Relaxed structures: Pnma Pt2Ge3(100) on I4/mmm Pr2O2Te(101)

4 cells of Pt2Ge3(100) on 3 of Pr2O2Te(101), with [021] along [1-3-1]; the film is strained by −1.0% and −1.4% in the plane and +1.3% along its normal. The learned potential PET-MAD placed the film on the substrate, for up to three pairs of terminations. DFT then relaxed up to 6 Å on each side of the interface, with the rest of the substrate held and the rest of the film rigid, and the same atoms of each slab alone.

The interface (48 Ge, 30 O, 30 Pr, 32 Pt and 15 Te atoms), relaxed in r2SCAN+rVV10:
155
Lattice="-6.1176 -6.7977 0 6.1176 -6.7977 0 0 0 50.4" pbc="T T F"
Pr 0 -13.185 7.635
Pr -2.039 -6.388 7.635
Pr 2.039 -6.388 7.635
O -4.078 -5.381 7.773
O 0 -5.381 7.773
O 4.078 -5.381 7.773
Te -4.078 -8.828 8.703
Te 0.001 -8.828 8.703
Te 4.079 -8.828 8.703
O 0.001 -12.475 9.746
O -2.039 -5.677 9.746
O 2.04 -5.677 9.746
Pr -2.039 -11.298 10.008
Pr 2.039 -11.298 10.008
Pr 0 -4.501 10.008
Pr -2.039 -7.415 11.385
Pr 2.039 -7.415 11.385
Pr 0 -0.618 11.385
O -4.078 -6.227 11.689
O 0 -6.227 11.689
O 4.079 -6.227 11.689
Te 0 -9.925 12.685
Te -2.039 -3.127 12.685
Te 2.039 -3.127 12.685
O -2.039 -6.832 13.658
O 2.039 -6.832 13.658
O 0 -0.034 13.658
Pr -4.078 -5.705 14.012
Pr 0 -5.705 14.012
Pr 4.078 -5.705 14.012
Pr -2.039 -8.571 15.249
Pr 2.039 -8.571 15.249
Pr 0 -1.773 15.249
O -4.078 -7.444 15.603
O 0 -7.444 15.603
O 4.078 -7.444 15.603
Te 0 -11.148 16.576
Te -2.039 -4.351 16.576
Te 2.039 -4.351 16.576
O -2.039 -8.055 17.548
O 2.039 -8.055 17.548
O 0 -1.258 17.548
Pr -4.078 -6.928 17.903
Pr 0 -6.929 17.903
Pr 4.078 -6.928 17.903
Pr -2.039 -9.794 19.139
Pr 2.039 -9.794 19.139
Pr 0 -2.996 19.139
O -4.078 -8.667 19.494
O 0 -8.667 19.494
O 4.078 -8.667 19.494
Te 0 -12.372 20.466
Te -2.039 -5.574 20.466
Te 2.039 -5.574 20.466
O -2.043 -9.238 21.417
O 2.016 -9.244 21.445
O -0.011 -2.446 21.428
Pr -4.088 -8.08 21.723
Pr -0.015 -8.102 21.739
Pr 4.066 -8.147 21.811
Pr 1.984 -10.987 23.1
Pr -2.067 -10.92 23.117
Pr 0.02 -4.162 23.084
O -0.026 -9.785 23.339
O 2.034 -2.971 23.3
O -2.07 -3.103 23.352
Te -2.014 -6.628 24.327
Te 5.843 -6.67 24.373
Te 2.168 -6.652 25.003
O 0.067 -3.443 25.234
O 1.939 -10.385 25.324
O -2.095 -10.056 25.285
Pr 1.937 -2.168 25.476
Pr 0.068 -9.131 25.558
Pr -2.058 -2.806 25.702
Pt 4.407 -6.714 26.851
Pt -2.109 -6.826 27.028
Pt -2.108 -10.553 27.387
Ge -5.557 -6.919 27.822
Ge 0.185 -6.871 27.869
Ge 1.485 -3.71 28.096
Ge 0.065 -10.472 28.486
Ge 3.534 -8.464 28.613
Ge -2.656 -8.499 28.708
Ge -2.737 -5.239 28.714
Pt -0.917 -3.564 28.699
Ge 3.486 -5.589 28.848
Pt 1.157 -8.515 29.572
Pt 1.12 -5.525 29.717
Pt 1.153 -1.745 29.721
Pt 1.128 -12.259 29.763
Ge -1.167 -8.658 30.7
Ge -1.205 -1.863 30.712
Ge -1.192 -12.167 30.798
Ge -1.239 -5.322 30.766
Ge 1.971 -10.368 31.307
Ge 1.946 -3.62 31.327
Ge -4.097 -7.027 31.492
Ge 1.99 -7.048 31.487
Pt -1.898 -10.375 32.415
Pt -1.861 -7.051 32.513
Pt 4.229 -7.017 32.543
Pt -1.901 -3.579 32.477
Pt 0.506 -12.111 32.688
Pt 0.506 -8.713 32.688
Pt 0.506 -5.314 32.688
Pt 0.506 -1.915 32.688
Ge -3.368 -8.709 33.753
Ge 2.75 -8.709 33.753
Ge -3.368 -5.31 33.753
Ge 2.75 -5.31 33.753
Ge -0.138 -10.421 34.44
Ge -0.137 -7.022 34.44
Ge -0.138 -3.623 34.44
Ge -0.138 -0.224 34.44
Pt -2.48 -10.4 35.404
Pt -2.48 -7.001 35.404
Pt 3.638 -7.001 35.404
Pt -2.48 -3.602 35.404
Ge 1.376 -10.389 36.424
Ge -4.741 -6.99 36.424
Ge 1.376 -6.99 36.424
Ge 1.376 -3.591 36.424
Ge -1.681 -8.691 37.032
Ge -1.681 -5.292 37.032
Ge 4.437 -5.292 37.032
Ge -1.681 -1.893 37.032
Pt 0.58 -12.091 38.035
Pt 0.58 -8.692 38.035
Pt 0.58 -5.293 38.035
Pt 0.58 -1.894 38.035
Ge -3.191 -8.689 39.026
Ge 2.927 -8.689 39.026
Ge -3.191 -5.29 39.026
Ge 2.927 -5.29 39.026
Ge -0.301 -10.388 39.74
Ge -0.301 -6.989 39.74
Ge 5.816 -6.989 39.74
Ge -0.301 -3.591 39.74
Pt -2.533 -10.39 40.806
Pt -2.533 -6.991 40.806
Pt 3.585 -6.991 40.806
Pt -2.533 -3.592 40.806
Pt 1.206 -12.087 40.923
Pt 1.206 -8.689 40.923
Pt 1.206 -5.29 40.923
Pt 1.206 -1.891 40.923
Ge -1.111 -12.086 42.071
Ge -1.111 -8.688 42.071
Ge -1.111 -5.289 42.071
Ge -1.111 -1.89 42.071
Ge 1.856 -10.395 42.721
Ge -4.261 -6.996 42.721
Ge 1.856 -6.996 42.721
Ge 1.856 -3.597 42.721

The strained slab of Pnma Pt2Ge3(100) alone (48 Ge and 32 Pt atoms), relaxed in r2SCAN+rVV10:
80
Lattice="-6.1176 -6.7977 0 6.1176 -6.7977 0 0 0 28.8" pbc="T T F"
Pt -1.916 -7.051 6.662
Pt 4.206 -6.968 6.662
Pt -2.181 -10.398 6.866
Ge -5.719 -6.996 7.205
Ge 0.394 -7.015 7.205
Ge 1.414 -3.603 7.238
Ge 0.081 -10.401 7.743
Ge 3.396 -8.765 8.007
Ge -2.721 -5.244 7.998
Pt -0.888 -3.606 8.047
Ge -2.753 -8.54 8.26
Ge 3.367 -5.467 8.25
Pt 1.131 -12.254 9.071
Pt 1.13 -8.55 9.072
Pt 1.069 -5.485 9.113
Pt 1.066 -1.725 9.117
Ge -1.185 -12.12 10.12
Ge -1.184 -8.685 10.123
Ge -1.276 -5.289 10.117
Ge -1.277 -1.918 10.12
Ge 1.964 -10.403 10.68
Ge 1.908 -3.606 10.702
Ge -4.135 -6.997 10.861
Ge 1.983 -7.01 10.861
Pt -1.929 -10.403 11.824
Pt -1.897 -7.016 11.89
Pt 4.221 -6.988 11.891
Pt -1.922 -3.605 11.896
Pt 0.487 -12.104 12.063
Pt 0.487 -8.705 12.063
Pt 0.487 -5.306 12.063
Pt 0.487 -1.907 12.063
Ge -3.387 -8.701 13.129
Ge 2.731 -8.701 13.129
Ge -3.387 -5.302 13.129
Ge 2.731 -5.302 13.129
Ge -0.157 -10.413 13.815
Ge -0.157 -7.014 13.815
Ge -0.157 -3.615 13.815
Ge -0.157 -0.216 13.815
Pt -2.499 -10.392 14.779
Pt -2.499 -6.993 14.779
Pt 3.619 -6.993 14.779
Pt -2.499 -3.594 14.779
Ge 1.357 -10.381 15.799
Ge -4.76 -6.982 15.799
Ge 1.357 -6.982 15.799
Ge 1.357 -3.583 15.799
Ge -1.7 -8.683 16.407
Ge 4.418 -8.683 16.407
Ge -1.7 -5.284 16.407
Ge 4.418 -5.284 16.407
Pt 0.561 -12.083 17.41
Pt 0.561 -8.684 17.41
Pt 0.561 -5.285 17.41
Pt 0.561 -1.886 17.41
Ge -3.21 -8.681 18.401
Ge 2.908 -8.681 18.401
Ge -3.21 -5.282 18.401
Ge 2.908 -5.282 18.401
Ge -0.321 -10.38 19.115
Ge -0.321 -6.982 19.115
Ge 5.797 -6.982 19.115
Ge -0.32 -3.583 19.115
Pt -2.552 -10.382 20.181
Pt -2.552 -6.983 20.181
Pt 3.566 -6.983 20.181
Pt -2.552 -3.584 20.181
Pt 1.187 -12.08 20.298
Pt 1.187 -8.681 20.298
Pt 1.187 -5.282 20.298
Pt 1.187 -1.883 20.298
Ge -1.13 -12.079 21.446
Ge -1.13 -8.68 21.446
Ge -1.13 -5.281 21.446
Ge -1.13 -1.882 21.446
Ge 1.837 -10.387 22.096
Ge -4.28 -6.988 22.096
Ge 1.837 -6.988 22.096
Ge 1.837 -3.589 22.096

The interface (48 Ge, 30 O, 30 Pr, 32 Pt and 15 Te atoms), relaxed in r2SCAN+rVV10:
155
Lattice="-6.1176 -6.7977 0 6.1176 -6.7977 0 0 0 50.4" pbc="T T F"
Pr 0 -13.185 7.291
Pr -2.039 -6.388 7.291
Pr 2.039 -6.388 7.291
O -4.078 -5.381 7.429
O 0 -5.381 7.429
O 4.078 -5.381 7.429
Te -4.078 -8.828 8.359
Te 0.001 -8.828 8.359
Te 4.079 -8.828 8.359
O 0.001 -12.475 9.402
O -2.039 -5.677 9.402
O 2.04 -5.677 9.402
Pr -2.039 -11.298 9.663
Pr 2.039 -11.298 9.663
Pr 0 -4.501 9.663
Pr -2.039 -7.415 11.04
Pr 2.039 -7.415 11.04
Pr 0 -0.618 11.04
O -4.078 -6.227 11.345
O 0 -6.227 11.345
O 4.079 -6.227 11.345
Te 0 -9.925 12.341
Te -2.039 -3.127 12.341
Te 2.039 -3.127 12.341
O -2.039 -6.832 13.313
O 2.039 -6.832 13.313
O 0 -0.034 13.313
Pr -4.078 -5.705 13.668
Pr 0 -5.705 13.668
Pr 4.078 -5.705 13.668
Pr -2.039 -8.571 14.904
Pr 2.039 -8.571 14.904
Pr 0 -1.773 14.904
O -4.078 -7.444 15.259
O 0 -7.444 15.259
O 4.078 -7.444 15.259
Te 0 -11.148 16.231
Te -2.039 -4.351 16.231
Te 2.039 -4.351 16.231
O -2.039 -8.055 17.204
O 2.039 -8.055 17.204
O 0 -1.258 17.204
Pr -4.078 -6.928 17.558
Pr 0 -6.929 17.558
Pr 4.078 -6.928 17.558
Pr -2.039 -9.794 18.795
Pr 2.039 -9.794 18.795
Pr 0 -2.996 18.795
O -4.078 -8.667 19.149
O 0 -8.667 19.149
O 4.078 -8.667 19.149
Te 0 -12.372 20.122
Te -2.039 -5.574 20.122
Te 2.039 -5.574 20.122
O -2.035 -9.278 21.096
O 2.038 -9.277 21.092
O -0.003 -2.479 21.094
Pr -4.079 -8.136 21.438
Pr 0.003 -8.123 21.431
Pr 4.076 -8.114 21.414
Pr -2.027 -11 22.764
Pr 2.056 -10.963 22.806
Pr -0.028 -4.169 22.801
O 0.006 -9.841 23.029
O 2.039 -3.072 23.013
O -2.044 -3.009 23.021
Te 0.051 -13.502 24.042
Te 1.987 -6.692 24.002
Te -2.063 -6.751 24.136
O -2.012 -10.319 24.982
O 2.074 -10.163 24.985
O -0.054 -3.381 24.991
Pr -0.013 -9.243 25.234
Pr 4.071 -9.068 25.206
Pr 2.063 -2.534 25.24
Ge 0.95 -11.342 27.702
Ge 1.099 -4.619 27.715
Ge 1.445 -7.964 27.874
Ge -4.976 -7.893 27.869
Ge 4.07 -6.315 28.312
Ge -2.046 -9.684 28.384
Ge -2.057 -2.871 28.358
Ge -2 -6.265 28.465
Pt -4.352 -6.125 29.488
Pt 1.748 -2.952 29.516
Pt 1.755 -9.818 29.56
Pt -0.593 -8.006 29.628
Pt 1.733 -6.189 29.572
Pt -0.662 -11.38 29.703
Pt -0.616 -4.532 29.675
Pt -0.609 -1.179 29.672
Ge -2.895 -7.98 30.657
Ge 3.224 -7.981 30.663
Ge -2.786 -4.556 30.838
Ge 3.269 -4.569 30.8
Ge 0.033 -13.085 31.439
Ge 0.009 -6.285 31.443
Ge 0.031 -9.672 31.45
Ge 0.041 -2.849 31.46
Pt 2.357 -9.637 32.444
Pt -3.76 -6.303 32.419
Pt 2.343 -6.297 32.445
Pt 2.356 -2.842 32.443
Ge -1.516 -9.665 33.431
Ge -1.516 -6.266 33.431
Ge 4.602 -6.266 33.431
Ge -1.516 -2.867 33.431
Ge 1.542 -11.364 34.042
Ge -4.575 -7.965 34.042
Ge 1.542 -7.965 34.042
Ge 1.542 -4.566 34.042
Pt -0.719 -11.379 35.059
Pt -0.719 -7.98 35.059
Pt -0.719 -4.581 35.059
Pt -0.719 -1.182 35.059
Ge -3.06 -7.999 36.029
Ge 3.058 -7.999 36.029
Ge -3.06 -4.6 36.029
Ge 3.058 -4.6 36.029
Ge 0.172 -13.086 36.711
Ge 0.172 -9.687 36.711
Ge 0.172 -6.288 36.711
Ge 0.172 -2.889 36.711
Pt 2.415 -9.692 37.777
Pt -3.703 -6.293 37.777
Pt 2.415 -6.293 37.777
Pt 2.415 -2.894 37.777
Pt -1.308 -11.378 37.991
Pt -1.308 -7.979 37.991
Pt 4.81 -7.98 37.991
Pt -1.308 -4.581 37.991
Ge 0.948 -11.389 39.045
Ge 0.948 -7.99 39.045
Ge 0.948 -4.591 39.045
Ge 0.948 -1.192 39.045
Ge -1.962 -9.682 39.737
Ge -1.962 -6.283 39.737
Ge 4.155 -6.283 39.737
Ge -1.962 -2.884 39.737
Pt 1.826 -9.686 40.717
Pt -4.292 -6.287 40.717
Pt 1.826 -6.287 40.717
Pt 1.826 -2.888 40.717
Ge -0.436 -13.089 41.702
Ge -0.436 -9.69 41.702
Ge -0.436 -6.291 41.702
Ge -0.436 -2.892 41.702
Ge -3.633 -7.983 42.453
Ge 2.485 -7.983 42.453
Ge -3.633 -4.584 42.453
Ge 2.485 -4.584 42.453
Pt -1.333 -11.39 43.09
Pt -1.333 -7.991 43.09
Pt 4.785 -7.991 43.09
Pt -1.333 -4.593 43.09

The strained slab of Pnma Pt2Ge3(100) alone (48 Ge and 32 Pt atoms), relaxed in r2SCAN+rVV10:
80
Lattice="-6.1176 -6.7977 0 6.1176 -6.7977 0 0 0 28.8" pbc="T T F"
Ge 1.139 -11.385 6.696
Ge -4.978 -7.986 6.696
Ge 1.139 -7.986 6.696
Ge 1.14 -4.587 6.696
Ge -2.032 -9.686 7.464
Ge -2.032 -6.287 7.464
Ge 4.085 -6.287 7.464
Ge -2.032 -2.888 7.464
Pt 1.745 -9.686 8.498
Pt -4.372 -6.287 8.498
Pt 1.745 -6.287 8.498
Pt 1.745 -2.888 8.498
Pt -0.593 -11.385 8.64
Pt -0.593 -7.987 8.64
Pt -0.593 -4.588 8.64
Pt -0.593 -1.189 8.64
Ge -2.849 -7.986 9.732
Ge 3.269 -7.986 9.732
Ge -2.849 -4.587 9.732
Ge 3.269 -4.587 9.732
Ge 0.064 -13.085 10.433
Ge 0.064 -9.686 10.433
Ge 0.064 -6.287 10.433
Ge 0.064 -2.888 10.433
Pt 2.388 -9.684 11.417
Pt -3.73 -6.285 11.417
Pt 2.388 -6.285 11.417
Pt 2.388 -2.886 11.417
Ge -1.486 -9.68 12.414
Ge -1.487 -6.282 12.414
Ge 4.631 -6.282 12.414
Ge -1.487 -2.883 12.414
Ge 1.572 -11.38 13.025
Ge -4.546 -7.981 13.025
Ge 1.572 -7.981 13.025
Ge 1.572 -4.582 13.025
Pt -0.69 -11.394 14.042
Pt -0.69 -7.996 14.042
Pt -0.69 -4.597 14.042
Pt -0.69 -1.198 14.042
Ge -3.031 -8.015 15.012
Ge 3.087 -8.015 15.012
Ge -3.031 -4.616 15.012
Ge 3.087 -4.616 15.012
Ge 0.201 -13.102 15.694
Ge 0.201 -9.703 15.694
Ge 0.201 -6.304 15.694
Ge 0.202 -2.905 15.694
Pt 2.444 -9.708 16.76
Pt -3.673 -6.309 16.76
Pt 2.444 -6.309 16.76
Pt 2.444 -2.91 16.76
Pt -1.278 -11.394 16.974
Pt -1.278 -7.995 16.974
Pt 4.839 -7.995 16.974
Pt -1.278 -4.597 16.974
Ge 0.977 -11.405 18.027
Ge 0.977 -8.006 18.027
Ge 0.977 -4.607 18.027
Ge 0.977 -1.208 18.027
Ge -1.933 -9.697 18.72
Ge -1.933 -6.299 18.72
Ge 4.185 -6.299 18.72
Ge -1.933 -2.9 18.72
Pt 1.855 -9.702 19.7
Pt -4.262 -6.303 19.7
Pt 1.855 -6.303 19.7
Pt 1.855 -2.904 19.7
Ge -0.407 -13.105 20.685
Ge -0.407 -9.706 20.685
Ge -0.407 -6.307 20.685
Ge -0.407 -2.908 20.685
Ge -3.604 -7.999 21.436
Ge 2.514 -7.999 21.436
Ge -3.604 -4.6 21.436
Ge 2.514 -4.6 21.436
Pt -1.303 -11.406 22.072
Pt -1.303 -8.007 22.072
Pt 4.814 -8.007 22.072
Pt -1.303 -4.608 22.072
